Relaxed structures: W(110) on NaTaO3(120) (orthorhombic perovskite structure)

The metal film is strained to fit the substrate, and the learned potential PET-MAD placed it. DFT then relaxed the substrate's upper half and the film's two nearest planes, with the rest of the film rigid.

The substrate's slab alone (12 Na, 36 O and 12 Ta atoms), relaxed in r2SCAN+rVV10:
60
Lattice="0 5.4348 0 -13.4578 0 0 0 0 29.0303" pbc="T T F"
O -7.505 2.394 5.5
O -0.742 2.778 5.554
Na -9.677 2.643 6.118
Na -2.933 2.764 6.199
O -9.87 4.863 6.743
O -3.122 0.544 6.775
O -5.266 4.085 6.869
Ta -13.196 2.761 7.012
Ta -6.6 2.755 6.979
O -11.685 1.618 7.057
O -12.685 4.512 7.476
O -5.806 1.216 7.7
Ta -10.954 5.404 8.044
Ta -4.253 5.406 8.034
Na -1.227 0.015 8.257
O -7.878 3.179 8.258
O -0.876 2.279 8.396
Na -7.748 0.028 8.475
O -3.192 3.898 8.657
O -9.702 1.158 8.953
O -10.445 3.878 9.247
O -3.39 1.219 9.373
O -5.603 4.974 9.793
O -12.241 0.422 9.888
Na -12.334 2.703 10.043
Ta -9.039 2.717 9.982
Ta -2.276 2.718 9.986
Na -5.39 2.648 10.107
O -1.087 4.294 10.298
O -7.465 1.577 10.545
O -8.152 4.288 10.796
O -1.1 1.557 11.019
Na -10.232 5.358 11.229
Ta -13.342 0 11.331
Ta -6.575 0.001 11.336
Na -3.273 5.424 11.275
O -3.371 3.146 11.431
O -10.01 2.258 11.527
O -12.26 3.916 11.937
O -5.161 1.157 12.07
O -5.918 3.872 12.366
O -12.397 1.159 12.662
Na -7.892 2.77 12.856
O -1.277 5.006 12.936
Na -0.948 2.736 13.05
O -7.712 0.474 13.066
Ta -11.372 2.699 13.279
Ta -4.667 2.683 13.274
O -9.899 4.059 13.541
O -2.932 1.801 13.849
Ta -2.432 0.045 14.309
Ta -9.019 0.078 14.322
O -3.942 4.335 14.26
O -10.263 1.49 14.456
O -12.522 3.227 14.541
O -5.744 2.141 14.577
Na -12.732 0.002 15.101
Na -5.957 5.345 15.164
O -1.442 0.048 15.774
O -8.137 5.047 15.784

The substrate's slab alone (12 Na, 36 O and 12 Ta atoms), relaxed in r2SCAN+rVV10:
60
Lattice="0 5.4348 0 -13.4578 0 0 0 0 29.0303" pbc="T T F"
O -7.505 2.394 5.5
O -0.742 2.778 5.554
Na -9.677 2.643 6.118
Na -2.933 2.764 6.199
O -9.87 4.863 6.743
O -3.122 0.544 6.775
O -5.266 4.085 6.869
Ta -13.196 2.761 7.012
Ta -6.6 2.755 6.979
O -11.685 1.618 7.057
O -12.685 4.512 7.476
O -5.806 1.216 7.7
Ta -10.954 5.404 8.044
Ta -4.253 5.406 8.034
Na -1.227 0.015 8.257
O -7.878 3.179 8.258
O -0.876 2.279 8.396
Na -7.748 0.028 8.475
O -3.192 3.898 8.657
O -9.702 1.158 8.953
O -10.445 3.878 9.247
O -3.39 1.219 9.373
O -5.603 4.974 9.793
O -12.241 0.422 9.888
Na -12.334 2.703 10.043
Ta -9.039 2.717 9.982
Ta -2.276 2.718 9.986
Na -5.39 2.648 10.107
O -1.087 4.294 10.298
O -7.465 1.577 10.545
O -8.15 4.285 10.798
O -1.111 1.55 11.015
Na -10.223 5.365 11.213
Ta -6.574 0.001 11.337
Ta -13.34 5.434 11.332
Na -3.271 5.428 11.279
O -3.373 3.147 11.429
O -10.014 2.254 11.523
O -12.225 3.939 11.944
O -5.169 1.164 12.07
O -5.91 3.881 12.374
O -12.432 1.192 12.65
Na -7.868 2.751 12.836
O -1.271 4.989 12.932
O -7.738 0.469 13.06
Na -0.934 2.726 13.052
Ta -11.362 2.692 13.284
Ta -4.658 2.686 13.275
O -9.817 3.945 13.611
O -2.927 1.787 13.837
Ta -9.017 0.043 14.335
Ta -2.413 0.041 14.311
O -3.922 4.33 14.266
O -10.349 1.376 14.446
O -12.493 3.259 14.544
O -5.737 2.145 14.578
Na -12.685 0.036 15.134
Na -5.94 5.361 15.19
O -1.414 0.065 15.772
O -8.114 5.114 15.812

The strained film alone (40 W atoms), relaxed in r2SCAN+rVV10:
40
Lattice="0 5.4348 0 -13.4578 0 0 0 0 29.0303" pbc="T T F"
W -0.391 0.305 18.209
W -5.774 0.848 18.209
W -11.157 1.392 18.209
W -3.083 1.935 18.209
W -8.466 2.479 18.209
W -0.391 3.022 18.209
W -5.774 3.566 18.209
W -11.157 4.109 18.209
W -3.083 4.653 18.209
W -8.466 5.196 18.209
W -4.434 0.037 20.333
W -9.817 0.581 20.333
W -1.742 1.124 20.333
W -7.125 1.668 20.333
W -12.508 2.211 20.333
W -4.434 2.755 20.333
W -9.817 3.298 20.333
W -1.742 3.842 20.333
W -7.125 4.385 20.333
W -12.508 4.929 20.333
W -0.397 0.308 22.556
W -5.78 0.851 22.556
W -11.163 1.395 22.556
W -3.088 1.938 22.556
W -8.472 2.482 22.556
W -0.397 3.025 22.556
W -5.78 3.569 22.556
W -11.163 4.112 22.556
W -3.088 4.656 22.556
W -8.472 5.199 22.556
W -4.434 0.036 24.791
W -9.817 0.58 24.791
W -1.743 1.123 24.791
W -7.126 1.667 24.791
W -12.509 2.21 24.791
W -4.434 2.753 24.791
W -9.817 3.297 24.791
W -1.743 3.84 24.791
W -7.126 4.384 24.791
W -12.509 4.927 24.791
